Relaxed structures from a DFT study of these cases:
- the reaction OH* + BuNH2 → C4H10N* + H2O (BuNH2 = butylamine) on amorphous Al2O3 with 7.2 OH per nm²
- the reaction BuNH2 → C4H10N* + H* (by N-H scission; BuNH2 = butylamine) on amorphous Al2O3 with 7.2 OH per nm²
- butylamine adsorbed on amorphous Al2O3 with 7.2 OH per nm²

They can include metastable forms and reference structures, such as a clean host or a free molecule. Learned potentials proposed many of the starting structures, and made any amorphous part.

A slab (Al36C4H23NO60), relaxed in r2SCAN+rVV10 with the first 52 atoms held:
124
Lattice="10.3634 0 0 -0.0736 10.699 0 0 0 32.5" pbc="T T F"
H 0.559 4.656 6
H 9.607 0.713 6.198
H 5.632 10.403 6.731
O 0.467 5.129 6.828
O 9.748 10.666 6.761
H 9.216 6.821 7.071
O 5.081 10.394 7.52
H 5.85 3.325 7.611
H 1.074 0.032 7.696
O 8.667 6.339 7.703
O 9.895 2.857 7.856
O 7.309 9.059 7.923
O 7.394 1.112 8.008
O 5.21 2.731 8.013
O 2.407 3.369 8.13
Al 9.449 4.684 8.081
Al 1.776 5.05 8.104
O 2.843 6.349 8.106
Al 8.641 10.293 8.097
O 1.708 0.529 8.281
Al 1.059 2.227 8.485
Al 5.694 1.061 8.626
O 7.882 4.029 8.639
O 9.609 8.793 8.656
Al 8.473 2.212 8.85
Al 5.698 9.097 8.78
Al 8.071 7.672 8.858
O 3.776 9.044 9.201
Al 3.864 3.176 9.336
O 0.419 4.942 9.326
O 9.387 0.712 9.424
Al 3.141 7.388 9.432
O 4.031 1.361 9.509
O 6.329 7.542 9.528
Al 2.936 10.63 9.5
O 5.972 10.427 9.972
Al 6.879 4.149 10.114
O 0.801 2.328 10.245
O 5.134 4.168 10.174
Al 10.305 8.272 10.16
O 1.593 7.613 10.329
O 9.011 7.104 10.36
O 7.605 2.534 10.503
O 2.728 4.054 10.619
Al 0.226 0.58 10.739
O 4.096 6.629 10.674
Al 0.954 4.024 10.782
O 1.936 10.629 10.955
O 7.274 5.504 11.122
Al 5.875 6.843 11.183
O 9.971 9.604 11.252
Al 4.009 4.947 11.604
Al 5.891 10.123 11.642
Al 8.891 5.937 11.701
O 10.05 4.554 11.944
Al 8.018 1.821 12.089
Al 1.984 7.268 12.084
O 9.739 1.32 12.204
O 6.377 8.451 12.195
O 4.391 10.528 12.499
O 6.884 0.563 12.578
O 2.478 5.652 12.569
O 5.233 5.975 12.625
O 0.259 7.419 12.662
Al 2.555 10.394 12.687
O 4.527 3.563 12.759
Al 10.092 9.123 12.898
O 2.728 8.533 13.068
O 7.647 3.133 13.184
O 2.32 1.422 13.31
O 8.606 5.919 13.517
O 0.876 10.225 13.534
Al 0.401 1.205 13.7
Al 3.499 2.587 13.82
Al 6.019 3.337 13.778
Al 9.663 4.354 13.801
Al 7.06 8.506 13.878
Al 5.346 0.237 14.039
O 8.812 8.621 13.969
O 0.316 2.923 14.257
Al 2.265 5.356 14.312
Al 5.126 6.143 14.331
O 5.08 1.915 14.5
O 0.545 5.51 14.532
Al 9.956 7.033 14.463
H 1.237 3.25 14.61
O 2.64 3.744 14.782
O 6.488 7.145 14.814
O 6.621 9.999 14.788
O 9.389 0.935 14.91
O 6.049 4.714 14.921
O 3.487 6.574 14.887
Al 2.839 8.341 14.941
O 3.886 9.993 14.905
Al 7.644 5.621 15.103
O 0.972 8.046 15.177
O 8.668 4.125 15.369
Al 8.05 10.653 15.649
Al 9.198 2.506 15.887
O 8.854 6.733 15.946
H 3.883 10.085 15.874
H 0.784 8.44 16.038
H 1.567 1.236 16.183
H 8.572 7.581 16.347
O 7.651 1.546 16.424
O 2.997 8.645 16.696
O 8.527 9.404 16.764
H 3.481 2.505 16.892
H 6.986 1.776 17.074
C 1.052 1.349 17.168
N 0.092 2.444 17.191
H 0.516 0.402 17.307
H 2.947 7.913 17.31
H 0.553 3.316 17.418
H 8.805 9.635 17.65
C 3.169 2.549 17.94
H 2.695 3.53 18.061
H 2.692 0.472 18.203
C 2.163 1.433 18.208
H 5.114 3.259 18.617
H 4.901 1.5 18.712
C 4.397 2.464 18.838
H 1.72 1.553 19.204
H 4.129 2.546 19.895

A slab (Al36C4H23NO60), relaxed in r2SCAN+rVV10 with the first 52 atoms held:
124
Lattice="10.3634 0 0 -0.0736 10.699 0 0 0 32.5" pbc="T T F"
H 0.559 4.656 6
H 9.607 0.713 6.198
H 5.632 10.403 6.731
O 0.467 5.129 6.828
O 9.748 10.666 6.761
H 9.216 6.821 7.071
O 5.081 10.394 7.52
H 5.85 3.325 7.611
H 1.074 0.032 7.696
O 8.667 6.339 7.703
O 9.895 2.857 7.856
O 7.309 9.059 7.923
O 7.394 1.112 8.008
O 5.21 2.731 8.013
O 2.407 3.369 8.13
Al 9.449 4.684 8.081
Al 1.776 5.05 8.104
O 2.843 6.349 8.106
Al 8.641 10.293 8.097
O 1.708 0.529 8.281
Al 1.059 2.227 8.485
Al 5.694 1.061 8.626
O 7.882 4.029 8.639
O 9.609 8.793 8.656
Al 8.473 2.212 8.85
Al 5.698 9.097 8.78
Al 8.071 7.672 8.858
O 3.776 9.044 9.201
Al 3.864 3.176 9.336
O 0.419 4.942 9.326
O 9.387 0.712 9.424
Al 3.141 7.388 9.432
O 4.031 1.361 9.509
O 6.329 7.542 9.528
Al 2.936 10.63 9.5
O 5.972 10.427 9.972
Al 6.879 4.149 10.114
O 0.801 2.328 10.245
O 5.134 4.168 10.174
Al 10.305 8.272 10.16
O 1.593 7.613 10.329
O 9.011 7.104 10.36
O 7.605 2.534 10.503
O 2.728 4.054 10.619
Al 0.226 0.58 10.739
O 4.096 6.629 10.674
Al 0.954 4.024 10.782
O 1.936 10.629 10.955
O 7.274 5.504 11.122
Al 5.875 6.843 11.183
O 9.971 9.604 11.252
Al 4.009 4.947 11.604
Al 5.891 10.12 11.64
Al 8.892 5.934 11.7
O 10.052 4.55 11.947
Al 8.019 1.818 12.087
Al 1.986 7.269 12.084
O 9.743 1.319 12.219
O 6.378 8.447 12.19
O 4.39 10.528 12.496
O 6.89 0.557 12.572
O 2.477 5.652 12.568
O 5.234 5.973 12.623
O 0.262 7.422 12.663
Al 2.554 10.394 12.687
O 4.524 3.563 12.757
Al 10.095 9.124 12.899
O 2.73 8.535 13.065
O 7.644 3.127 13.179
O 2.321 1.419 13.331
O 8.611 5.926 13.512
O 0.878 10.225 13.537
Al 0.406 1.206 13.72
Al 3.501 2.589 13.826
Al 6.019 3.335 13.772
Al 9.671 4.355 13.806
Al 7.063 8.498 13.871
Al 5.35 0.231 14.034
O 8.815 8.628 13.972
O 0.317 2.923 14.295
Al 2.268 5.357 14.312
Al 5.127 6.139 14.328
O 5.083 1.91 14.486
O 0.548 5.51 14.531
Al 9.96 7.034 14.462
H 1.236 3.251 14.643
O 2.654 3.751 14.79
O 6.49 7.141 14.809
O 6.624 9.989 14.773
O 6.049 4.711 14.915
O 3.491 6.574 14.881
Al 2.847 8.337 14.938
O 3.906 9.969 14.907
O 9.43 0.927 14.972
Al 7.644 5.623 15.095
O 0.978 8.045 15.176
O 8.66 4.131 15.349
Al 8.052 10.635 15.642
Al 9.154 2.516 15.911
O 8.855 6.733 15.943
H 3.928 10.052 15.877
H 0.811 8.399 16.058
H 8.57 7.582 16.343
O 7.592 1.525 16.363
H 2.324 0.604 16.714
O 2.995 8.621 16.699
H 2.512 2.351 16.811
O 8.49 9.381 16.768
H 4.741 1.33 16.9
H 6.897 1.742 16.986
H 2.981 7.869 17.291
C 2.63 1.424 17.377
N 10.189 2.587 17.369
H 0.016 0.542 17.63
H 8.738 9.608 17.664
C 4.091 1.238 17.775
H 0.093 3.472 17.778
H 4.255 0.259 18.234
C 0.217 1.463 18.196
H 4.397 2.003 18.495
C 1.696 1.445 18.579
H 9.984 1.393 19.122
H 1.884 0.565 19.207
H 1.918 2.323 19.2
